Relaxed structures from a DFT study of these cases:
- an O vacancy with added H near the interface of amorphous Al2O3 on amorphous InGaZnO4
- an O vacancy near the interface of amorphous Al2O3 on amorphous InGaZnO4

They can include metastable forms and reference structures, such as a clean host or a free molecule. Learned potentials proposed many of the starting structures, and made any amorphous part.

A periodic cell (Al52Ga20HIn20O157Zn20, charge +1), relaxed in r2SCAN:
270
Lattice="11 0 0 0 11 0 0 0 25.6374" pbc="T T T"
O 7.58 9.507 0.229
O 0.295 9.918 0.214
Ga 8.265 3.789 0.328
In 2.549 3.945 0.514
O 5.661 7.182 0.635
Zn 6.999 0.295 0.724
Zn 3.571 0.541 0.708
Ga 5.676 5.29 1.101
O 8.928 5.361 1.106
In 3.544 7.496 1.138
In 9.429 9.103 1.06
O 5.866 3.229 1.18
In 10.929 6.146 1.202
O 1.376 7.734 1.15
O 3.824 5.37 1.341
O 3.089 2.204 1.65
O 9.067 2.684 1.603
Zn 10.968 2.892 1.646
O 3.346 9.795 1.587
O 0.399 0.968 1.736
Zn 1.464 9.669 1.844
O 0.914 4.469 2.189
O 5.814 0.295 2.344
O 8.786 10.625 2.446
O 9.642 7.556 2.542
Ga 5.793 2.123 2.588
O 6.376 5.563 2.875
Zn 8.428 5.83 2.982
Ga 10.363 0.309 3.098
O 4.289 7.691 3.118
Ga 2.839 2.029 3.449
Zn 8.848 2.885 3.515
O 0.393 9.735 3.496
In 4.269 9.874 3.495
O 1.049 6.716 3.705
O 7.162 2.086 3.826
O 4.59 2.686 3.901
Zn 4.977 4.7 3.997
Ga 1.325 4.871 3.986
Ga 10.735 7.985 3.983
O 2.893 0.351 4.134
In 7.377 10.926 4.146
O 9.348 4.559 4.26
Zn 2.865 7.116 4.316
In 6.028 7.325 4.321
O 1.616 3.003 4.362
O 10.094 1.472 4.491
O 6.029 9.39 4.453
O 3.191 5.185 4.583
O 7.929 6.894 5.007
Zn 1.596 10.195 5.043
O 2.952 8.84 5.143
Ga 5.704 2.424 5.52
O 6.167 4.23 5.539
O 8.772 10.063 5.48
Zn 0.115 2.948 5.67
O 10.655 8.124 5.782
O 6.574 0.89 5.948
O 0.835 4.906 5.906
In 8.278 4.985 5.976
O 5.039 6.823 6.136
In 2.778 4.054 6.405
In 9.761 0.546 6.505
O 4.126 2.333 6.595
In 8.667 8.243 6.61
O 0.82 10.751 6.734
Zn 0.277 6.531 6.752
O 9.705 2.633 7.029
In 3.865 8.294 6.956
Zn 2.724 0.929 7.116
O 1.481 2.525 7.182
O 4.131 10.396 7.325
Zn 5.641 5.389 7.376
O 9.393 6.3 7.397
O 1.735 7.674 7.617
In 6.336 10.822 7.68
O 7.416 4.429 7.802
O 7.018 8.81 7.793
Ga 0.799 9.287 7.892
O 3.989 4.513 8.05
O 8.42 0.408 8.157
In 8.071 2.552 8.517
O 6.059 1.874 8.643
Ga 4.396 2.711 8.557
O 10.099 9.033 8.607
In 0.231 3.051 8.802
Zn 8.516 5.516 9.034
O 3.312 1.169 9.125
O 4.18 8.319 9.065
Ga 3.857 10.215 9.236
O 5.923 6.11 9.266
O 1.934 9.759 9.347
O 10.923 1.116 9.53
O 9.428 3.814 9.648
Zn 2.236 7.595 9.587
In 6.297 8.144 9.654
O 5.679 10.388 9.83
O 1.689 3.889 10.006
In 9.334 10.936 10.017
Zn 1.621 0.517 10.1
Ga 9.977 7.893 10.121
O 8.304 7.069 10.228
Ga 4.678 5.277 10.316
O 4.541 3.409 10.384
O 0.475 6.913 10.382
Zn 6.088 1.28 10.556
O 8.04 1.522 10.586
O 3.189 6.394 10.764
Ga 2.881 2.991 11.18
O 9.75 9.358 11.293
In 1.212 5.315 11.596
O 2.177 1.386 11.687
In 9.184 2.862 11.706
O 3.393 9.351 11.804
O 5.428 5.916 12.006
Zn 7.517 6.272 11.957
Ga 4.224 7.495 11.963
O 5.899 8.471 11.963
O 5.214 1.214 12.245
O 10.958 3.671 12.257
O 8.113 4.533 12.398
Zn 5.02 10.316 12.357
O 2.837 4.207 12.534
O 10.103 1.059 12.719
Ga 0.921 1.272 13.003
Ga 9.8 8.92 13.087
O 8.308 7.73 13.222
Ga 2.292 9.113 13.291
Zn 4.359 4.871 13.406
O 0.554 8.263 13.402
O 3.257 7.363 13.504
Ga 5.933 2.028 13.687
O 0.643 5.588 13.662
O 7.787 2.181 13.77
Ga 6.696 8.43 13.757
O 1.514 10.744 13.865
O 5.872 3.833 14.034
Al 0.063 3.982 14.041
Al 7.755 4.054 14.056
O 6.253 10.178 14.071
O 0.961 2.482 14.345
Al 0.676 6.98 14.64
O 9.5 9.929 14.575
In 9.324 1.062 14.75
O 9.447 3.825 14.839
O 7.469 5.572 15.045
O 3.1 9.236 15.114
O 5.736 7.607 15.224
O 4.122 5.69 15.329
Al 3.648 7.508 15.312
O 5.329 1.444 15.383
O 10.229 7.239 15.594
Al 1.911 10.445 15.587
Al 6.198 10.926 15.667
O 3.067 3.377 15.821
Al 5.823 5.678 15.812
O 1.984 6.776 15.77
Al 8.674 6.482 16.02
Al 9.837 8.973 16.039
Al 1.4 2.496 16.087
O 0.67 4.245 16.118
Al 2.455 5.029 16.066
O 7.849 0.301 16.208
O 2.236 0.963 16.323
O 8.199 8.232 16.349
Al 4.604 2.762 16.4
O 0.47 9.675 16.372
O 10.517 1.86 16.477
Al 9.837 3.583 16.66
O 5.743 4.103 16.783
O 5.546 9.758 16.824
Al 6.52 8.205 16.906
O 8.091 2.841 17.213
O 8.947 5.165 17.204
O 3.967 7.656 17.297
O 6.641 6.388 17.371
Al 7.287 4.35 17.611
Al 7.954 1.189 17.724
O 2.529 5.182 17.843
O 2.753 10.168 17.799
O 4.288 1.948 17.924
Al 4.194 9.291 17.852
Al 2.644 1.046 18.149
O 1.535 2.552 18.075
Al 0.991 9.586 18.079
Al 2.697 6.859 18.277
O 10.321 3.508 18.514
O 1.363 7.945 18.545
O 6.508 0.622 18.588
Al 1.155 4.29 18.626
O 10.192 9.092 18.57
Al 10.889 1.786 18.677
O 6.768 8.521 18.698
O 9.312 0.818 18.788
O 0.853 0.184 18.874
O 0.135 5.74 18.927
Al 7.222 6.793 19.122
Al 9.466 5.043 19.23
O 7.46 4.748 19.335
O 8.951 6.834 19.349
Al 10.703 7.438 19.287
Al 5.113 1.571 19.463
Al 6.426 10.098 19.591
O 4.636 9.324 19.684
Al 9.5 10.294 19.661
O 3.36 0.914 19.901
O 3.411 6.73 19.909
O 1.888 4.216 20.336
O 5.94 6.42 20.312
O 0.446 1.899 20.481
O 5.954 2.832 20.48
O 7.966 10.072 20.465
Al 0.981 0.176 20.746
Al 4.768 7.71 20.664
O 5.622 0.339 20.827
Al 6.158 4.654 20.789
O 2.131 9.735 20.894
Al 3.795 10.519 20.941
O 9.746 4.713 20.97
Al 2.92 5.468 21.042
O 0.118 7.49 21.018
O 10.424 10.375 21.125
Al 1.295 3.001 21.49
O 4.371 4.643 21.689
O 6.315 8.615 21.75
Al 6.589 1.684 21.841
Al 0.042 5.788 21.823
Al 1.686 8.153 21.809
O 3.71 8.091 22.069
Al 7.716 9.688 22.148
O 1.823 6.272 22.163
O 8.237 2.38 22.276
O 7.126 4.924 22.327
Al 8.818 4.277 22.433
O 2.702 2.446 22.492
O 1.036 0.441 22.552
H 5.881 8.6 22.624
O 0.466 4.004 22.651
O 3.912 10.933 22.745
Al 4.13 3.378 22.926
Al 10.652 10.241 22.921
O 6.971 0.094 22.99
O 9.108 9.091 23.041
O 5.59 2.402 23.135
O 9.76 5.952 23.094
Al 2.505 0.848 23.316
O 0.814 8.849 23.299
Al 6.39 5.849 23.719
Al 4.202 7.602 23.705
Al 9.249 7.453 23.805
Al 5.353 10.809 23.783
Al 8.74 1.787 23.891
O 10.017 0.568 24.187
O 9.314 3.583 24.218
O 7.543 7.176 24.216
O 5.364 9.057 24.205
Al 0.105 3.961 24.342
O 4.044 3.499 24.691
O 2.848 7.884 24.771
O 2.178 0.549 24.977
Al 5.71 2.663 25.026
Al 1.063 8.353 25.028
O 6.627 4.64 25.081
O 5.207 0.809 25.24
O 7.504 1.977 25.174
O 0.979 5.179 25.235
O 10.264 7.66 25.245
O 0.6 2.596 25.348
Al 6.567 8.241 25.254
Al 0.466 0.758 25.509

A periodic cell (Al52Ga20HIn20O157Zn20, charge +3), relaxed in HSE06:
270
Lattice="11 0 0 0 11 0 0 0 25.6374" pbc="T T T"
O 7.576 9.422 0.161
O 0.22 9.962 0.197
O 5.587 7.191 0.296
In 2.61 4.047 0.507
Zn 3.518 0.629 0.657
Ga 8.086 3.55 0.708
Zn 6.998 0.117 0.878
Ga 5.735 5.435 0.944
In 3.585 7.645 0.943
O 9.035 5.145 1.047
O 1.435 7.72 1.032
In 9.367 9.049 1.104
O 6.098 3.239 1.188
O 3.886 5.482 1.201
In 10.984 6.128 1.175
O 3.317 9.863 1.503
O 3.098 2.303 1.602
Zn 10.932 2.918 1.646
O 0.407 0.964 1.713
Zn 1.442 9.783 1.815
O 9.059 2.516 1.857
O 0.962 4.469 2.14
O 5.755 0.309 2.368
O 8.695 10.6 2.408
O 9.638 7.473 2.5
Ga 5.784 2.123 2.597
O 6.402 5.659 2.731
Zn 8.435 5.8 2.913
Ga 10.28 0.343 3.026
O 4.33 7.759 2.967
Ga 2.813 2.072 3.41
O 0.31 9.732 3.415
In 4.227 9.912 3.439
O 1.056 6.728 3.596
O 4.567 2.725 3.848
Zn 8.841 2.85 3.753
O 7.109 2.069 3.873
Zn 5.015 4.742 3.911
Ga 10.732 7.965 3.936
O 2.816 0.365 4.01
Ga 1.362 4.9 3.953
Zn 2.893 7.15 4.157
In 7.33 10.945 4.242
O 1.587 3.036 4.322
O 9.294 4.611 4.265
In 5.999 7.396 4.299
O 5.96 9.444 4.442
O 10.096 1.426 4.492
O 3.219 5.219 4.502
O 7.871 6.978 5.007
O 2.933 8.857 5.043
Zn 1.545 10.199 4.984
Ga 5.699 2.478 5.507
O 6.171 4.282 5.452
O 8.743 10.096 5.505
Zn 0.158 3.002 5.702
O 10.619 8.133 5.714
O 0.886 4.976 5.864
O 6.554 0.949 6.004
In 8.229 5.096 5.952
O 5.011 6.891 6.1
In 2.806 4.124 6.381
In 9.78 0.561 6.5
O 4.129 2.399 6.566
In 8.655 8.282 6.606
Zn 0.279 6.589 6.728
O 0.819 10.772 6.702
In 3.827 8.367 6.892
O 9.733 2.634 7.006
Zn 2.729 1.003 7.115
O 1.502 2.603 7.18
O 4.111 10.453 7.28
Zn 5.621 5.482 7.383
O 9.384 6.356 7.366
O 1.73 7.759 7.588
O 7.4 4.474 7.749
In 6.343 10.878 7.724
O 7.053 8.88 7.841
Ga 0.818 9.364 7.923
O 3.999 4.558 8.012
O 8.433 0.466 8.143
In 8.067 2.591 8.464
Ga 4.406 2.771 8.556
O 10.119 9.092 8.621
O 6.07 1.941 8.678
In 0.244 3.061 8.809
Zn 8.513 5.551 8.996
O 4.183 8.385 8.997
O 3.307 1.235 9.113
Ga 3.857 10.28 9.179
O 5.925 6.163 9.275
O 1.958 9.825 9.358
O 10.935 1.149 9.576
O 9.409 3.819 9.591
Zn 2.27 7.647 9.558
In 6.268 8.193 9.658
O 5.645 10.462 9.82
O 1.684 3.945 9.979
In 9.343 10.945 9.973
Ga 9.983 7.929 10.124
Zn 1.638 0.557 10.161
O 8.336 7.069 10.228
Ga 4.701 5.332 10.349
O 4.519 3.474 10.374
O 0.503 6.979 10.373
Zn 6.102 1.335 10.609
O 8.066 1.507 10.602
O 3.223 6.471 10.759
Ga 2.857 3.048 11.159
O 9.743 9.393 11.295
In 9.203 2.885 11.628
In 1.237 5.399 11.566
O 2.171 1.455 11.735
O 5.879 8.518 11.919
O 3.375 9.394 11.902
O 5.44 5.952 12.024
Zn 7.538 6.258 11.951
Ga 4.215 7.566 11.983
O 10.952 3.748 12.134
O 5.239 1.313 12.326
O 8.095 4.486 12.403
Zn 4.981 10.401 12.417
O 2.811 4.272 12.5
O 10.144 1.219 12.84
Ga 0.98 1.321 13.113
Ga 9.774 8.895 13.074
O 8.272 7.724 13.203
Zn 4.288 4.988 13.387
O 0.537 8.27 13.437
Ga 2.265 9.119 13.359
O 3.262 7.33 13.52
O 0.631 5.597 13.668
Ga 6.657 8.431 13.732
Ga 5.868 2.119 13.819
O 7.713 2.223 13.923
Al 0.036 3.99 13.873
O 1.515 10.777 13.948
O 6.242 10.19 14.05
Al 7.828 4.042 14.076
O 5.819 3.956 14.185
O 1.038 2.64 14.38
O 9.447 9.922 14.542
Al 0.657 6.971 14.67
In 9.29 1.053 14.759
O 9.535 3.856 14.833
O 7.494 5.499 15.081
O 3.073 9.211 15.144
O 5.691 7.595 15.158
Al 3.664 7.478 15.322
O 4.097 5.656 15.38
O 5.28 1.409 15.483
O 10.178 7.222 15.586
Al 5.791 5.312 15.679
Al 1.906 10.431 15.671
Al 6.205 10.889 15.656
O 1.97 6.765 15.79
O 3.059 3.375 15.996
Al 8.629 6.471 16.049
Al 9.757 8.947 15.99
Al 1.392 2.53 16.146
O 7.855 0.277 16.193
Al 2.495 5.063 16.182
O 8.124 8.197 16.341
O 0.403 9.63 16.349
O 2.215 0.99 16.364
O 10.53 1.877 16.484
O 0.727 4.259 16.469
Al 4.501 2.615 16.58
Al 9.865 3.603 16.661
Al 6.404 8.077 16.846
O 5.54 9.731 16.789
O 5.693 3.924 16.907
O 8.099 2.834 17.182
O 8.963 5.155 17.213
O 6.629 6.244 17.335
O 3.969 7.665 17.316
Al 7.284 4.341 17.601
Al 7.985 1.174 17.683
O 2.632 10.125 17.701
Al 4.142 9.338 17.761
O 2.611 5.262 17.949
Al 0.888 9.537 18.045
Al 2.482 0.936 18.229
O 4.18 1.762 18.16
O 1.52 2.51 18.199
Al 2.763 6.924 18.417
O 10.276 3.505 18.527
Al 1.141 4.329 18.493
O 10.143 9.032 18.536
O 6.593 0.546 18.599
Al 10.829 1.813 18.633
O 6.686 8.392 18.65
O 0.726 0.171 18.799
O 9.296 0.828 18.782
O 1.403 8.014 18.767
O 0.129 5.768 18.857
Al 9.477 5.056 19.137
Al 7.213 6.72 19.077
O 7.502 4.705 19.329
O 8.931 6.808 19.342
Al 10.661 7.414 19.29
Al 5.416 1.602 19.378
O 4.532 9.446 19.516
Al 6.364 9.889 19.602
Al 9.484 10.281 19.603
O 3.507 6.777 20.048
O 2.72 0.463 20.184
O 1.92 4.282 20.331
O 6.061 6.378 20.398
O 7.954 10.098 20.414
O 0.328 1.964 20.55
O 6.096 2.835 20.466
Al 0.984 0.336 20.657
O 5.393 0.492 20.786
Al 6.244 4.642 20.818
Al 4.9 7.642 20.814
O 9.819 4.657 20.891
O 10.558 10.273 20.979
Al 3.889 10.417 20.963
Al 2.978 5.475 21.111
O 10.979 7.369 21.053
Al 1.34 3.057 21.43
O 5.988 8.963 21.386
O 4.43 4.585 21.727
O 2.946 8.914 21.717
Al 6.554 1.601 21.799
Al 10.986 5.671 21.859
Al 1.411 7.953 21.928
Al 8.845 3.742 21.969
Al 7.491 9.651 22.045
O 8.295 2.067 22.091
O 7.363 4.704 22.244
O 1.789 6.236 22.207
O 1.161 0.131 22.451
O 2.71 2.413 22.481
O 0.497 3.998 22.636
O 4.463 7.184 22.584
Al 10.55 10.248 22.782
O 6.933 0.116 22.898
Al 4.166 3.334 22.945
O 8.96 9.189 22.898
O 3.929 10.818 22.911
H 5.031 6.553 23.026
O 5.606 2.306 23.139
O 9.744 6.021 23.196
Al 2.478 0.824 23.279
O 0.42 8.667 23.297
Al 3.862 8.745 23.342
Al 9.442 7.683 23.708
Al 8.774 1.776 23.835
O 9.198 3.653 23.818
Al 7.962 5.379 23.818
Al 5.458 10.982 23.848
O 10.03 0.539 24.014
O 7.694 7.148 24.084
O 5.417 9.223 24.156
Al 10.971 3.972 24.291
O 2.735 8.398 24.609
O 4.157 3.54 24.698
O 2.083 0.741 24.943
Al 5.805 2.686 25.021
Al 6.604 8.208 25.002
O 6.858 4.628 25.07
Al 0.966 8.461 25.056
O 7.614 1.983 25.157
O 0.983 5.082 25.194
O 5.27 0.894 25.329
O 0.121 2.562 25.304
O 10.217 7.684 25.314
Al 0.36 0.784 25.476

A periodic cell (Al52Ga20HIn20O157Zn20, charge +3), relaxed in HSE06:
270
Lattice="11 0 0 0 11 0 0 0 25.6374" pbc="T T T"
O 7.57 9.419 0.161
O 0.213 9.96 0.199
O 5.587 7.209 0.322
In 2.598 4.051 0.515
Zn 3.512 0.631 0.663
Ga 8.088 3.553 0.702
Zn 6.95 0.09 0.873
Ga 5.733 5.448 0.951
In 3.581 7.649 0.951
O 1.431 7.722 1.033
O 9.025 5.152 1.051
In 9.357 9.05 1.105
O 6.1 3.253 1.195
O 3.882 5.487 1.197
In 10.974 6.131 1.171
O 3.313 9.864 1.508
O 3.091 2.305 1.606
O 0.407 0.957 1.718
Zn 10.943 2.912 1.653
O 9.067 2.519 1.846
Zn 1.437 9.778 1.817
O 0.96 4.476 2.139
O 5.742 0.314 2.375
O 8.694 10.594 2.42
O 9.638 7.474 2.502
Ga 5.786 2.129 2.597
O 6.398 5.666 2.739
Zn 8.433 5.803 2.917
Ga 10.278 0.337 3.03
O 4.324 7.761 2.975
Ga 2.814 2.074 3.414
O 0.312 9.731 3.42
In 4.223 9.914 3.446
O 1.058 6.731 3.601
Zn 8.844 2.85 3.743
O 4.568 2.728 3.85
O 7.112 2.07 3.869
Zn 5.014 4.745 3.916
Ga 10.731 7.966 3.938
O 2.816 0.37 4.019
Ga 1.361 4.904 3.953
Zn 2.892 7.152 4.168
In 7.332 10.947 4.241
O 1.581 3.039 4.316
O 9.294 4.61 4.264
In 5.999 7.399 4.298
O 5.96 9.446 4.442
O 10.096 1.427 4.491
O 3.218 5.22 4.506
O 7.872 6.979 5.008
Zn 1.543 10.201 4.987
O 2.933 8.862 5.051
Ga 5.699 2.48 5.507
O 6.172 4.284 5.454
O 8.742 10.098 5.508
Zn 0.156 3.004 5.7
O 10.619 8.135 5.716
O 0.885 4.978 5.866
O 6.554 0.952 6.002
In 8.231 5.096 5.951
O 5.011 6.894 6.1
In 2.805 4.129 6.384
In 9.78 0.564 6.499
O 4.129 2.403 6.566
In 8.654 8.284 6.607
Zn 0.279 6.591 6.729
O 0.819 10.777 6.704
In 3.831 8.371 6.896
O 9.734 2.636 7.006
Zn 2.73 1.006 7.114
O 1.502 2.604 7.176
O 4.113 10.457 7.282
Zn 5.622 5.483 7.38
O 9.385 6.358 7.366
O 1.731 7.762 7.589
O 7.401 4.477 7.749
In 6.343 10.882 7.724
O 7.053 8.884 7.843
Ga 0.819 9.367 7.921
O 3.999 4.562 8.014
O 8.433 0.47 8.142
In 8.068 2.595 8.462
Ga 4.405 2.774 8.555
O 10.119 9.095 8.618
O 6.071 1.946 8.676
In 0.246 3.063 8.806
Zn 8.514 5.553 8.994
O 4.184 8.39 9.001
O 3.305 1.24 9.114
Ga 3.857 10.286 9.181
O 5.925 6.167 9.272
O 1.958 9.829 9.358
O 10.934 1.155 9.582
O 9.411 3.822 9.588
Zn 2.27 7.653 9.557
In 6.269 8.196 9.658
O 5.644 10.47 9.824
O 1.689 3.944 9.975
In 9.342 10.946 9.969
Ga 9.983 7.93 10.118
Zn 1.636 0.56 10.164
O 8.336 7.071 10.226
Ga 4.701 5.335 10.344
O 4.522 3.477 10.373
O 0.503 6.981 10.368
Zn 6.104 1.345 10.606
O 8.068 1.509 10.603
O 3.223 6.475 10.757
Ga 2.861 3.047 11.157
O 9.744 9.394 11.289
In 9.21 2.888 11.621
In 1.242 5.402 11.558
O 2.174 1.455 11.739
Zn 7.537 6.256 11.946
O 5.881 8.521 11.911
O 3.378 9.4 11.905
O 5.441 5.956 12.02
Ga 4.216 7.572 11.979
O 10.956 3.754 12.127
O 5.239 1.323 12.322
O 8.098 4.485 12.401
Zn 4.988 10.408 12.405
O 2.812 4.274 12.495
O 10.153 1.231 12.845
Ga 0.99 1.326 13.122
Ga 9.777 8.892 13.066
O 8.274 7.722 13.198
Zn 4.281 5.003 13.382
O 0.543 8.276 13.433
Ga 2.269 9.13 13.363
O 3.267 7.331 13.518
O 0.64 5.602 13.661
Ga 6.661 8.437 13.722
Ga 5.868 2.127 13.816
O 7.713 2.228 13.93
Al 0.043 3.997 13.863
O 6.258 10.201 14.03
O 1.514 10.781 13.961
Al 7.841 4.043 14.074
O 5.813 3.963 14.183
O 1.048 2.654 14.382
O 9.441 9.923 14.528
Al 0.665 6.975 14.664
In 9.297 1.056 14.757
O 9.547 3.867 14.83
O 7.494 5.491 15.086
O 5.692 7.603 15.145
O 3.078 9.215 15.145
Al 3.673 7.483 15.316
O 4.102 5.662 15.387
O 5.282 1.411 15.477
O 10.179 7.222 15.57
Al 6.221 10.897 15.636
Al 5.789 5.28 15.667
Al 1.906 10.431 15.689
O 1.977 6.772 15.787
O 3.063 3.388 16.011
Al 8.635 6.469 16.043
Al 9.751 8.944 15.97
Al 1.397 2.539 16.149
O 7.865 0.281 16.189
Al 2.505 5.078 16.198
O 8.125 8.191 16.337
O 2.223 1.002 16.36
O 0.388 9.628 16.351
O 10.534 1.882 16.479
O 0.736 4.268 16.487
Al 4.497 2.605 16.583
Al 9.867 3.606 16.66
Al 6.395 8.07 16.835
O 5.557 9.738 16.762
O 5.697 3.911 16.909
O 8.109 2.841 17.168
O 8.972 5.162 17.213
O 6.63 6.235 17.34
O 3.988 7.684 17.318
Al 7.29 4.347 17.593
Al 7.989 1.184 17.677
Al 4.141 9.376 17.716
O 2.606 10.121 17.662
O 2.618 5.287 17.969
Al 0.879 9.528 18.048
Al 2.475 0.933 18.233
O 4.173 1.758 18.163
O 1.516 2.507 18.201
Al 2.802 6.949 18.441
O 10.274 3.503 18.528
Al 1.135 4.331 18.48
O 6.598 0.572 18.598
Al 10.826 1.809 18.637
O 6.681 8.387 18.637
O 10.149 9.022 18.557
O 0.725 0.167 18.799
O 9.293 0.82 18.78
O 1.423 8.017 18.791
O 0.129 5.768 18.863
Al 9.479 5.052 19.144
Al 7.221 6.731 19.068
O 7.522 4.689 19.324
Al 10.668 7.41 19.304
Al 5.407 1.606 19.383
O 8.935 6.806 19.357
O 4.541 9.595 19.427
Al 6.347 9.896 19.551
Al 9.463 10.271 19.607
O 3.555 6.771 20.082
O 2.708 0.459 20.195
O 1.902 4.25 20.31
O 6.11 6.361 20.42
O 7.922 10.069 20.403
O 6.073 2.856 20.471
O 0.309 1.954 20.556
Al 0.973 0.326 20.658
O 5.391 0.527 20.809
Al 6.3 4.632 20.808
O 9.827 4.654 20.898
Al 3.91 10.411 20.941
Al 4.941 7.536 20.963
O 10.535 10.278 20.982
Al 2.945 5.437 21.065
O 10.994 7.363 21.066
Al 1.324 3.043 21.431
O 5.914 8.976 21.389
O 2.972 8.9 21.719
Al 6.546 1.614 21.8
O 4.388 4.623 21.776
Al 10.982 5.675 21.872
Al 1.428 7.956 21.939
Al 8.871 3.735 21.992
Al 7.455 9.65 22.04
O 8.289 2.069 22.086
O 1.819 6.235 22.2
O 7.378 4.684 22.25
O 1.148 0.117 22.451
O 2.696 2.405 22.483
O 0.508 4.009 22.637
O 4.617 7.204 22.735
Al 10.533 10.245 22.782
O 6.931 0.125 22.897
O 8.938 9.189 22.887
O 3.924 10.819 22.914
Al 4.145 3.329 22.954
O 5.588 2.3 23.146
H 4.407 6.324 23.05
O 9.726 6.022 23.194
Al 2.468 0.81 23.273
O 0.409 8.663 23.297
Al 3.874 8.78 23.361
Al 9.432 7.689 23.708
Al 5.451 0.028 23.846
Al 8.759 1.765 23.832
O 9.224 3.625 23.825
Al 7.928 5.405 23.811
O 10.024 0.54 24.021
O 7.69 7.163 24.087
O 5.414 9.277 24.187
Al 10.984 3.961 24.297
O 2.727 8.389 24.6
O 4.147 3.551 24.702
O 2.085 0.715 24.94
Al 5.802 2.707 25.031
Al 6.583 8.214 24.991
O 7.603 1.998 25.15
O 6.85 4.633 25.067
Al 0.959 8.461 25.057
O 0.979 5.095 25.189
O 5.265 0.916 25.343
O 0.178 2.563 25.314
O 10.211 7.686 25.314
Al 0.366 0.779 25.48
